Relaxed structures from a DFT study of Al on Ru's site at the basal ⟨a⟩ edge dislocation in Ru (P63/mmc)

They can include metastable forms and reference structures, such as a clean host or a free molecule. Learned potentials proposed many of the starting structures, and made any amorphous part.

The defect in the dipole's cell (AlRu743), relaxed in PBEsol with the first 504 atoms held:
744
Lattice="41.8698 0 0 0.0729 25.5336 2.3305 0 0 9.3219" pbc="T T T"
Ru 9.901 5.577 0.554
Ru 4.471 1.298 0.74
Ru 15.733 1.311 0.733
Ru 7.262 1.406 0.698
Ru 10.095 1.443 0.69
Ru 12.938 1.419 0.696
Ru 4.173 5.471 0.749
Ru 16.022 5.474 0.738
Ru 7.103 5.578 0.681
Ru 13.245 5.621 0.669
Ru 37.989 0.869 0.803
Ru 40.768 1.008 0.784
Ru 1.676 1.15 0.764
Ru 18.534 1.159 0.763
Ru 32.416 4.92 0.789
Ru 26.981 4.971 0.786
Ru 35.134 4.976 0.785
Ru 24.264 5.072 0.781
Ru 37.849 5.077 0.781
Ru 21.541 5.201 0.775
Ru 40.57 5.202 0.775
Ru 1.43 5.335 0.768
Ru 18.815 5.339 0.767
Ru 8.628 3.496 1.405
Ru 11.547 3.532 1.365
Ru 0.19 3.17 1.537
Ru 20.036 3.173 1.536
Ru 2.963 3.311 1.514
Ru 17.249 3.324 1.504
Ru 5.788 3.47 1.456
Ru 14.428 3.473 1.461
Ru 31.063 7.032 1.546
Ru 25.691 7.139 1.548
Ru 28.376 7.061 1.546
Ru 33.751 7.065 1.547
Ru 36.436 7.144 1.549
Ru 36.339 11.405 1.531
Ru 38.963 11.541 1.546
Ru 36.548 2.911 1.566
Ru 22.799 3.031 1.552
Ru 39.3 3.033 1.553
Ru 23.013 7.254 1.551
Ru 39.115 7.257 1.551
Ru 20.35 7.39 1.56
Ru 41.782 7.389 1.557
Ru 2.553 7.53 1.575
Ru 17.712 7.539 1.58
Ru 5.15 7.698 1.622
Ru 15.136 7.723 1.636
Ru 20.576 11.691 1.563
Ru 41.578 11.687 1.561
Ru 2.316 11.837 1.58
Ru 17.971 11.848 1.583
Ru 4.92 11.984 1.602
Ru 15.368 11.998 1.605
Ru 7.533 12.089 1.621
Ru 10.146 12.115 1.636
Ru 12.755 12.094 1.623
Ru 41.43 16 1.55
Ru 2.19 16.139 1.56
Ru 18.112 16.15 1.561
Ru 4.835 16.262 1.568
Ru 7.493 16.35 1.574
Ru 15.468 16.273 1.569
Ru 10.153 16.38 1.577
Ru 12.812 16.356 1.575
Ru 7.663 7.888 1.708
Ru 12.62 7.874 1.74
Ru 10.159 7.818 1.769
Ru 11.422 5.6 2.842
Ru 8.68 5.588 2.918
Ru 8.665 1.425 3.028
Ru 11.523 1.447 3.008
Ru 14.332 1.374 3.049
Ru 5.598 5.536 3.048
Ru 39.378 0.937 3.123
Ru 0.287 1.079 3.105
Ru 19.927 1.083 3.104
Ru 3.072 1.224 3.084
Ru 17.135 1.235 3.081
Ru 5.876 1.366 3.051
Ru 28.34 4.937 3.118
Ru 31.057 4.91 3.119
Ru 33.775 4.941 3.117
Ru 25.622 5.018 3.114
Ru 36.492 5.023 3.114
Ru 22.904 5.135 3.109
Ru 39.209 5.138 3.109
Ru 0.062 5.268 3.103
Ru 20.179 5.269 3.102
Ru 2.804 5.402 3.094
Ru 17.424 5.408 3.087
Ru 14.637 5.551 3.055
Ru 28.409 9.181 3.082
Ru 31.069 9.156 3.08
Ru 33.728 9.185 3.083
Ru 25.753 9.265 3.088
Ru 36.386 9.271 3.089
Ru 23.11 9.389 3.096
Ru 39.031 9.393 3.096
Ru 20.483 9.535 3.108
Ru 41.662 9.532 3.106
Ru 2.405 9.682 3.123
Ru 17.877 9.694 3.126
Ru 38.906 13.695 3.076
Ru 20.646 13.848 3.094
Ru 41.514 13.845 3.095
Ru 2.259 13.991 3.11
Ru 18.035 14.002 3.112
Ru 4.883 14.128 3.126
Ru 15.413 14.139 3.127
Ru 7.516 14.218 3.138
Ru 12.781 14.225 3.141
Ru 10.149 14.255 3.145
Ru 41.309 18.143 3.099
Ru 2.106 18.274 3.105
Ru 18.208 18.285 3.106
Ru 4.784 18.389 3.108
Ru 15.529 18.399 3.109
Ru 7.47 18.469 3.11
Ru 10.157 18.503 3.111
Ru 12.845 18.476 3.11
Ru 41.029 22.362 3.119
Ru 1.918 22.499 3.104
Ru 18.419 22.509 3.104
Ru 4.67 22.621 3.091
Ru 15.664 22.633 3.09
Ru 7.418 22.709 3.08
Ru 10.166 22.745 3.076
Ru 12.916 22.717 3.08
Ru 4.992 9.849 3.151
Ru 15.295 9.866 3.158
Ru 7.577 9.971 3.202
Ru 10.145 9.992 3.228
Ru 12.716 9.982 3.209
Ru 10.095 3.496 3.707
Ru 12.965 3.523 3.729
Ru 4.374 3.387 3.818
Ru 15.847 3.402 3.819
Ru 7.219 3.535 3.766
Ru 6.004 24.78 3.836
Ru 14.339 24.794 3.835
Ru 8.776 24.852 3.818
Ru 11.563 24.857 3.816
Ru 37.924 2.969 3.89
Ru 21.42 3.101 3.875
Ru 40.679 3.101 3.876
Ru 1.574 3.241 3.858
Ru 18.645 3.248 3.851
Ru 29.719 7.038 3.877
Ru 32.407 7.041 3.877
Ru 27.032 7.095 3.877
Ru 35.094 7.098 3.878
Ru 24.351 7.192 3.88
Ru 37.776 7.198 3.88
Ru 21.679 7.32 3.885
Ru 40.451 7.322 3.884
Ru 1.236 7.458 3.894
Ru 19.028 7.463 3.896
Ru 3.858 7.61 3.922
Ru 16.419 7.627 3.931
Ru 37.652 11.47 3.869
Ru 21.881 11.614 3.884
Ru 40.271 11.614 3.884
Ru 1.012 11.762 3.901
Ru 19.273 11.769 3.903
Ru 3.618 11.914 3.922
Ru 16.671 11.926 3.925
Ru 6.225 12.043 3.942
Ru 14.065 12.057 3.946
Ru 40.121 15.926 3.873
Ru 0.873 16.07 3.886
Ru 19.427 16.079 3.886
Ru 3.511 16.205 3.895
Ru 16.792 16.215 3.895
Ru 6.163 16.311 3.901
Ru 14.141 16.321 3.902
Ru 8.823 16.374 3.906
Ru 11.482 16.376 3.906
Ru 0.649 20.329 3.881
Ru 3.369 20.455 3.876
Ru 16.955 20.466 3.876
Ru 6.086 20.557 3.871
Ru 8.803 20.618 3.868
Ru 11.521 20.618 3.868
Ru 14.239 20.567 3.871
Ru 39.541 24.381 3.892
Ru 0.451 24.524 3.873
Ru 19.899 24.53 3.872
Ru 3.228 24.663 3.855
Ru 17.116 24.674 3.852
Ru 6.408 7.809 3.983
Ru 13.884 7.835 4.021
Ru 8.841 12.116 3.961
Ru 11.449 12.112 3.962
Ru 8.9 7.882 4.086
Ru 11.399 7.853 4.086
Ru 10.269 5.571 5.209
Ru 13.051 5.58 5.301
Ru 40.768 1.008 5.445
Ru 1.677 1.151 5.426
Ru 18.533 1.158 5.423
Ru 4.471 1.296 5.399
Ru 15.732 1.314 5.398
Ru 7.263 1.408 5.362
Ru 10.099 1.441 5.35
Ru 12.938 1.415 5.354
Ru 32.417 4.917 5.449
Ru 26.981 4.971 5.446
Ru 35.133 4.976 5.447
Ru 24.264 5.072 5.442
Ru 37.85 5.078 5.442
Ru 21.542 5.2 5.436
Ru 40.57 5.203 5.437
Ru 1.424 5.335 5.429
Ru 18.805 5.34 5.428
Ru 4.2 5.466 5.408
Ru 16.055 5.485 5.403
Ru 6.974 5.611 5.356
Ru 27.08 9.217 5.416
Ru 29.738 9.161 5.411
Ru 32.398 9.161 5.412
Ru 35.058 9.222 5.416
Ru 24.429 9.324 5.422
Ru 37.711 9.328 5.423
Ru 21.794 9.461 5.431
Ru 40.349 9.462 5.431
Ru 1.101 9.605 5.444
Ru 19.177 9.613 5.447
Ru 40.21 13.77 5.416
Ru 0.951 13.918 5.433
Ru 19.341 13.926 5.434
Ru 3.57 14.062 5.449
Ru 0.77 18.21 5.434
Ru 3.444 18.335 5.437
Ru 16.87 18.346 5.438
Ru 6.126 18.435 5.439
Ru 14.188 18.442 5.44
Ru 8.813 18.493 5.441
Ru 11.502 18.498 5.441
Ru 0.54 22.431 5.442
Ru 3.295 22.563 5.428
Ru 17.041 22.574 5.428
Ru 6.044 22.671 5.416
Ru 8.793 22.734 5.408
Ru 11.54 22.739 5.406
Ru 14.29 22.681 5.415
Ru 37.99 0.869 5.463
Ru 3.703 9.761 5.466
Ru 16.585 9.782 5.469
Ru 6.28 9.925 5.505
Ru 14.003 9.938 5.516
Ru 16.725 14.076 5.45
Ru 6.198 14.183 5.463
Ru 8.833 14.246 5.474
Ru 14.098 14.19 5.466
Ru 11.465 14.251 5.474
Ru 8.864 9.995 5.552
Ru 11.425 9.997 5.553
Ru 8.654 3.524 6.037
Ru 5.778 3.46 6.131
Ru 11.563 3.492 6.06
Ru 14.411 3.491 6.104
Ru 10.173 24.868 6.145
Ru 36.549 2.911 6.227
Ru 22.8 3.03 6.213
Ru 39.301 3.033 6.214
Ru 0.189 3.17 6.199
Ru 20.034 3.174 6.195
Ru 2.968 3.313 6.171
Ru 17.253 3.323 6.17
Ru 31.063 7.032 6.207
Ru 25.691 7.139 6.209
Ru 28.375 7.061 6.207
Ru 33.75 7.065 6.208
Ru 36.436 7.144 6.209
Ru 23.013 7.254 6.212
Ru 39.115 7.258 6.212
Ru 20.35 7.39 6.219
Ru 41.782 7.389 6.219
Ru 2.556 7.528 6.234
Ru 17.717 7.541 6.242
Ru 36.338 11.404 6.192
Ru 38.963 11.541 6.207
Ru 20.576 11.691 6.224
Ru 41.578 11.687 6.222
Ru 2.316 11.837 6.241
Ru 17.971 11.849 6.244
Ru 41.43 15.999 6.211
Ru 2.19 16.139 6.221
Ru 18.112 16.15 6.222
Ru 4.835 16.262 6.229
Ru 7.493 16.349 6.235
Ru 15.468 16.273 6.23
Ru 10.152 16.38 6.238
Ru 12.812 16.356 6.235
Ru 41.158 20.264 6.215
Ru 2.01 20.394 6.209
Ru 18.316 20.404 6.209
Ru 4.727 20.509 6.204
Ru 15.597 20.52 6.204
Ru 7.445 20.594 6.2
Ru 10.162 20.626 6.198
Ru 12.879 20.6 6.2
Ru 40.931 24.453 6.213
Ru 1.84 24.595 6.194
Ru 18.507 24.604 6.193
Ru 4.617 24.726 6.174
Ru 15.727 24.736 6.174
Ru 7.388 24.823 6.159
Ru 12.949 24.831 6.153
Ru 5.148 7.696 6.282
Ru 15.139 7.734 6.302
Ru 4.92 11.984 6.263
Ru 15.369 11.998 6.266
Ru 7.533 12.088 6.28
Ru 10.145 12.115 6.297
Ru 12.755 12.094 6.286
Ru 10.139 7.82 6.431
Ru 7.669 7.877 6.381
Ru 12.633 7.89 6.387
Ru 8.727 5.606 7.514
Ru 11.46 5.591 7.553
Ru 3.073 1.223 7.745
Ru 17.135 1.237 7.741
Ru 5.872 1.363 7.715
Ru 8.673 1.441 7.674
Ru 11.529 1.432 7.689
Ru 14.325 1.382 7.705
Ru 5.578 5.539 7.727
Ru 14.614 5.551 7.693
Ru 28.409 9.181 7.743
Ru 31.068 9.156 7.74
Ru 33.728 9.184 7.744
Ru 25.753 9.266 7.749
Ru 38.906 13.695 7.737
Ru 7.418 22.709 7.742
Ru 10.167 22.744 7.737
Ru 12.915 22.716 7.74
Ru 39.378 0.937 7.785
Ru 0.286 1.079 7.766
Ru 19.926 1.083 7.765
Ru 28.34 4.937 7.779
Ru 31.057 4.91 7.78
Ru 33.775 4.941 7.779
Ru 25.622 5.018 7.775
Ru 36.492 5.023 7.775
Ru 22.904 5.135 7.77
Ru 39.209 5.138 7.77
Ru 0.06 5.268 7.764
Ru 20.178 5.269 7.763
Ru 2.807 5.401 7.752
Ru 17.427 5.41 7.752
Ru 36.386 9.271 7.75
Ru 23.109 9.389 7.757
Ru 39.031 9.393 7.757
Ru 20.483 9.535 7.768
Ru 41.662 9.532 7.768
Ru 2.405 9.682 7.783
Ru 17.878 9.694 7.788
Ru 4.992 9.846 7.812
Ru 15.296 9.871 7.82
Ru 20.646 13.849 7.755
Ru 41.515 13.844 7.756
Ru 2.259 13.991 7.771
Ru 18.035 14.002 7.772
Ru 4.883 14.127 7.786
Ru 15.413 14.14 7.789
Ru 7.516 14.219 7.8
Ru 12.781 14.225 7.801
Ru 10.149 14.255 7.806
Ru 41.309 18.143 7.761
Ru 2.105 18.275 7.767
Ru 18.207 18.285 7.767
Ru 4.785 18.389 7.769
Ru 15.53 18.399 7.77
Ru 7.469 18.47 7.771
Ru 10.158 18.503 7.772
Ru 12.845 18.476 7.771
Ru 41.028 22.362 7.781
Ru 1.919 22.499 7.765
Ru 18.419 22.508 7.765
Ru 4.671 22.622 7.751
Ru 15.664 22.633 7.752
Ru 7.572 9.978 7.861
Ru 10.147 9.992 7.889
Ru 12.711 9.979 7.872
Ru 7.233 3.523 8.403
Ru 10.09 3.501 8.373
Ru 12.978 3.547 8.415
Ru 21.419 3.101 8.536
Ru 40.678 3.101 8.538
Ru 1.576 3.241 8.517
Ru 18.647 3.249 8.515
Ru 4.365 3.387 8.488
Ru 15.836 3.402 8.469
Ru 29.719 7.039 8.538
Ru 32.407 7.04 8.538
Ru 27.032 7.094 8.539
Ru 35.094 7.1 8.539
Ru 24.351 7.193 8.541
Ru 37.776 7.197 8.541
Ru 21.679 7.32 8.545
Ru 40.451 7.322 8.545
Ru 37.652 11.469 8.53
Ru 21.881 11.613 8.545
Ru 40.271 11.614 8.545
Ru 40.12 15.926 8.534
Ru 0.873 16.071 8.547
Ru 19.428 16.078 8.547
Ru 0.649 20.33 8.542
Ru 3.37 20.455 8.537
Ru 16.956 20.466 8.537
Ru 6.086 20.557 8.532
Ru 8.803 20.615 8.529
Ru 11.521 20.622 8.529
Ru 14.238 20.566 8.532
Ru 0.45 24.524 8.534
Ru 19.899 24.531 8.533
Ru 3.229 24.663 8.515
Ru 17.116 24.675 8.513
Ru 6.003 24.781 8.498
Ru 8.778 24.85 8.479
Ru 14.338 24.793 8.495
Ru 11.565 24.858 8.479
Ru 37.923 2.969 8.551
Ru 1.237 7.458 8.554
Ru 19.03 7.463 8.559
Ru 3.858 7.607 8.583
Ru 16.42 7.631 8.595
Ru 1.012 11.762 8.562
Ru 19.273 11.769 8.564
Ru 3.618 11.912 8.583
Ru 16.671 11.928 8.587
Ru 6.224 12.047 8.604
Ru 8.841 12.112 8.62
Ru 11.449 12.118 8.625
Ru 14.064 12.053 8.607
Ru 3.511 16.204 8.556
Ru 16.792 16.216 8.557
Ru 6.163 16.312 8.562
Ru 14.141 16.32 8.564
Ru 8.823 16.373 8.567
Ru 11.483 16.377 8.567
Ru 39.541 24.382 8.554
Ru 6.411 7.811 8.66
Ru 13.888 7.837 8.66
Ru 8.905 7.877 8.739
Ru 11.405 7.865 8.753
Ru 27.08 9.218 10.076
Ru 29.738 9.159 10.072
Ru 32.398 9.162 10.073
Ru 35.058 9.221 10.077
Ru 24.429 9.323 10.083
Ru 37.71 9.328 10.084
Ru 21.794 9.461 10.093
Ru 40.349 9.461 10.092
Ru 1.102 9.605 10.105
Ru 19.177 9.613 10.107
Ru 3.701 9.763 10.126
Ru 16.581 9.779 10.133
Ru 40.21 13.77 10.077
Ru 0.951 13.918 10.094
Ru 19.341 13.926 10.095
Ru 3.57 14.063 10.11
Ru 16.725 14.075 10.112
Ru 6.198 14.181 10.124
Ru 8.833 14.248 10.134
Ru 11.465 14.249 10.136
Ru 14.098 14.192 10.126
Ru 0.77 18.21 10.094
Ru 3.444 18.335 10.098
Ru 16.87 18.346 10.099
Ru 6.126 18.434 10.101
Ru 14.188 18.444 10.101
Ru 8.813 18.495 10.102
Ru 11.502 18.497 10.102
Ru 0.54 22.431 10.102
Ru 3.295 22.563 10.089
Ru 17.041 22.575 10.089
Ru 6.044 22.671 10.077
Ru 8.793 22.735 10.068
Ru 11.541 22.739 10.069
Ru 14.289 22.68 10.076
Ru 6.283 9.923 10.167
Ru 14.004 9.938 10.177
Ru 8.863 10.001 10.21
Ru 11.424 9.991 10.218
Ru 4.617 24.724 10.837
Ru 15.725 24.739 10.833
Ru 7.392 24.823 10.816
Ru 12.953 24.833 10.817
Ru 10.167 24.869 10.807
Ru 41.159 20.264 10.876
Ru 2.01 20.394 10.87
Ru 18.316 20.404 10.87
Ru 4.728 20.509 10.865
Ru 15.597 20.52 10.865
Ru 7.445 20.593 10.861
Ru 10.162 20.626 10.859
Ru 12.88 20.6 10.861
Ru 40.932 24.453 10.874
Ru 1.84 24.595 10.855
Ru 18.506 24.604 10.854
Ru 26.892 0.723 0.815
Ru 29.661 0.654 0.822
Ru 32.443 0.667 0.825
Ru 35.218 0.757 0.815
Ru 24.105 0.863 0.799
Ru 21.319 1.01 0.782
Ru 29.698 4.915 0.785
Ru 28.437 11.309 1.52
Ru 31.07 11.277 1.516
Ru 33.706 11.311 1.523
Ru 25.807 11.396 1.532
Ru 23.185 11.537 1.547
Ru 31.067 15.529 1.453
Ru 28.497 15.554 1.466
Ru 33.641 15.561 1.481
Ru 25.919 15.667 1.506
Ru 36.218 15.701 1.516
Ru 23.339 15.844 1.536
Ru 38.812 15.853 1.538
Ru 28.308 2.811 1.571
Ru 31.051 2.784 1.573
Ru 33.797 2.823 1.571
Ru 25.561 2.899 1.562
Ru 20.735 16.004 1.551
Ru 31.043 17.651 2.933
Ru 28.459 13.436 3.042
Ru 31.071 13.405 3.033
Ru 33.687 13.447 3.048
Ru 28.575 17.635 2.97
Ru 33.542 17.66 2.999
Ru 26.065 17.813 3.031
Ru 33.832 0.712 3.15
Ru 25.499 0.792 3.137
Ru 36.607 0.814 3.137
Ru 22.713 0.937 3.121
Ru 25.848 13.538 3.057
Ru 36.298 13.553 3.06
Ru 23.248 13.69 3.077
Ru 36.059 17.85 3.055
Ru 23.496 17.999 3.083
Ru 38.665 18.003 3.088
Ru 20.866 18.149 3.098
Ru 23.957 22.219 3.141
Ru 38.269 22.224 3.136
Ru 21.179 22.368 3.118
Ru 28.279 0.682 3.15
Ru 31.051 0.653 3.157
Ru 29.696 21.947 3.243
Ru 32.629 21.992 3.21
Ru 26.79 22.055 3.181
Ru 35.47 22.087 3.181
Ru 29.754 11.282 3.85
Ru 29.788 15.521 3.787
Ru 32.347 15.534 3.789
Ru 27.209 15.596 3.814
Ru 34.933 15.617 3.835
Ru 26.935 2.848 3.897
Ru 29.68 2.786 3.905
Ru 32.424 2.796 3.903
Ru 35.174 2.865 3.898
Ru 24.182 2.962 3.886
Ru 27.121 11.343 3.856
Ru 32.389 11.287 3.85
Ru 35.023 11.354 3.858
Ru 24.495 11.462 3.869
Ru 24.632 15.758 3.857
Ru 37.515 15.777 3.859
Ru 22.04 15.926 3.874
Ru 25.16 20.063 3.909
Ru 37.066 20.066 3.903
Ru 22.396 20.201 3.888
Ru 39.8 20.196 3.89
Ru 19.674 20.339 3.882
Ru 28.307 24.085 3.945
Ru 31.133 24.072 3.937
Ru 33.963 24.12 3.937
Ru 25.488 24.22 3.909
Ru 36.761 24.246 3.912
Ru 22.684 24.382 3.889
Ru 27.915 19.88 3.987
Ru 34.218 19.962 3.978
Ru 31.439 19.886 4.09
Ru 32.295 17.615 5.284
Ru 27.317 17.688 5.33
Ru 29.795 17.672 5.255
Ru 21.319 1.01 5.444
Ru 29.699 4.911 5.448
Ru 29.767 13.414 5.367
Ru 32.379 13.418 5.372
Ru 27.152 13.477 5.381
Ru 34.994 13.491 5.385
Ru 24.547 13.608 5.397
Ru 37.601 13.623 5.4
Ru 21.947 13.769 5.416
Ru 34.791 17.744 5.352
Ru 24.79 17.911 5.393
Ru 37.358 17.93 5.405
Ru 22.184 18.077 5.422
Ru 39.983 18.072 5.427
Ru 19.538 18.218 5.434
Ru 19.796 22.44 5.441
Ru 26.888 0.733 5.469
Ru 29.664 0.658 5.487
Ru 32.44 0.678 5.485
Ru 35.222 0.763 5.472
Ru 24.105 0.865 5.459
Ru 34.043 22.027 5.544
Ru 25.362 22.142 5.487
Ru 36.877 22.156 5.481
Ru 22.567 22.293 5.459
Ru 39.653 22.293 5.458
Ru 28.271 21.94 5.552
Ru 31.163 22.003 5.556
Ru 28.499 15.547 6.127
Ru 31.065 15.524 6.118
Ru 33.643 15.554 6.146
Ru 28.307 2.81 6.233
Ru 31.052 2.783 6.237
Ru 33.799 2.825 6.233
Ru 25.56 2.902 6.223
Ru 28.438 11.309 6.183
Ru 31.071 11.277 6.18
Ru 33.706 11.315 6.184
Ru 25.806 11.398 6.194
Ru 23.185 11.536 6.208
Ru 25.916 15.664 6.172
Ru 36.224 15.695 6.18
Ru 23.338 15.844 6.196
Ru 38.813 15.853 6.199
Ru 20.735 16.004 6.212
Ru 35.696 19.998 6.25
Ru 23.778 20.131 6.225
Ru 38.427 20.132 6.226
Ru 21.033 20.271 6.215
Ru 26.905 24.139 6.25
Ru 24.081 24.305 6.229
Ru 38.155 24.316 6.231
Ru 21.291 24.457 6.21
Ru 26.546 19.982 6.263
Ru 29.71 24.057 6.287
Ru 32.555 24.094 6.272
Ru 35.367 24.184 6.251
Ru 29.924 19.909 6.443
Ru 32.628 19.96 6.366
Ru 28.586 17.651 7.592
Ru 31.034 17.669 7.596
Ru 33.537 17.659 7.635
Ru 28.46 13.441 7.705
Ru 31.071 13.416 7.699
Ru 33.687 13.442 7.71
Ru 25.849 13.539 7.72
Ru 36.298 13.556 7.723
Ru 23.248 13.69 7.738
Ru 26.069 17.813 7.695
Ru 36.058 17.855 7.722
Ru 23.498 18 7.742
Ru 28.279 0.683 7.812
Ru 31.05 0.652 7.82
Ru 33.834 0.716 7.813
Ru 25.495 0.797 7.798
Ru 36.608 0.815 7.799
Ru 22.712 0.938 7.782
Ru 38.663 18.002 7.75
Ru 20.866 18.149 7.76
Ru 26.782 22.058 7.838
Ru 35.475 22.085 7.83
Ru 23.961 22.219 7.803
Ru 38.268 22.226 7.8
Ru 21.179 22.368 7.779
Ru 29.693 21.958 7.936
Ru 32.635 22.037 7.893
Ru 29.784 15.541 8.448
Ru 24.181 2.963 8.548
Ru 27.121 11.345 8.518
Ru 29.754 11.285 8.51
Ru 32.388 11.287 8.511
Ru 35.023 11.356 8.52
Ru 24.494 11.463 8.53
Ru 32.354 15.529 8.462
Ru 27.207 15.6 8.481
Ru 34.93 15.627 8.497
Ru 24.632 15.759 8.517
Ru 37.514 15.776 8.522
Ru 22.04 15.926 8.536
Ru 22.396 20.201 8.549
Ru 19.675 20.339 8.543
Ru 22.683 24.383 8.55
Ru 26.935 2.85 8.559
Ru 29.68 2.777 8.566
Ru 32.424 2.798 8.566
Ru 35.175 2.865 8.56
Ru 27.952 19.89 8.608
Ru 34.224 19.966 8.602
Ru 25.166 20.062 8.571
Ru 37.063 20.07 8.57
Ru 39.799 20.195 8.551
Ru 28.299 24.103 8.595
Ru 31.13 24.063 8.613
Ru 33.976 24.146 8.593
Ru 25.486 24.229 8.568
Ru 36.761 24.248 8.571
Ru 31.41 19.918 8.715
Ru 29.8 17.693 9.9
Ru 32.261 17.664 9.934
Ru 29.766 13.416 10.031
Ru 32.377 13.421 10.035
Ru 27.154 13.481 10.043
Ru 34.994 13.492 10.046
Ru 27.328 17.714 9.998
Ru 34.782 17.763 10.016
Ru 24.548 13.609 10.058
Ru 37.599 13.625 10.062
Ru 21.947 13.769 10.077
Ru 24.79 17.91 10.05
Ru 37.351 17.935 10.068
Ru 22.184 18.077 10.083
Ru 39.982 18.072 10.087
Ru 19.539 18.218 10.094
Ru 25.367 22.147 10.147
Ru 36.879 22.155 10.148
Ru 22.562 22.294 10.119
Ru 39.654 22.294 10.117
Ru 19.797 22.44 10.102
Ru 28.206 22.004 10.195
Ru 34.065 22.05 10.183
Ru 31.199 21.983 10.251
Ru 26.514 19.977 10.926
Ru 35.652 20.017 10.911
Ru 23.778 20.133 10.883
Ru 38.443 20.13 10.887
Ru 21.033 20.27 10.876
Ru 29.713 24.033 10.946
Ru 32.565 24.096 10.934
Ru 26.89 24.159 10.916
Ru 35.37 24.188 10.915
Ru 24.08 24.306 10.888
Ru 38.156 24.315 10.891
Ru 21.29 24.458 10.871
Ru 32.934 19.892 11.005
Al 29.63 19.91 11.064
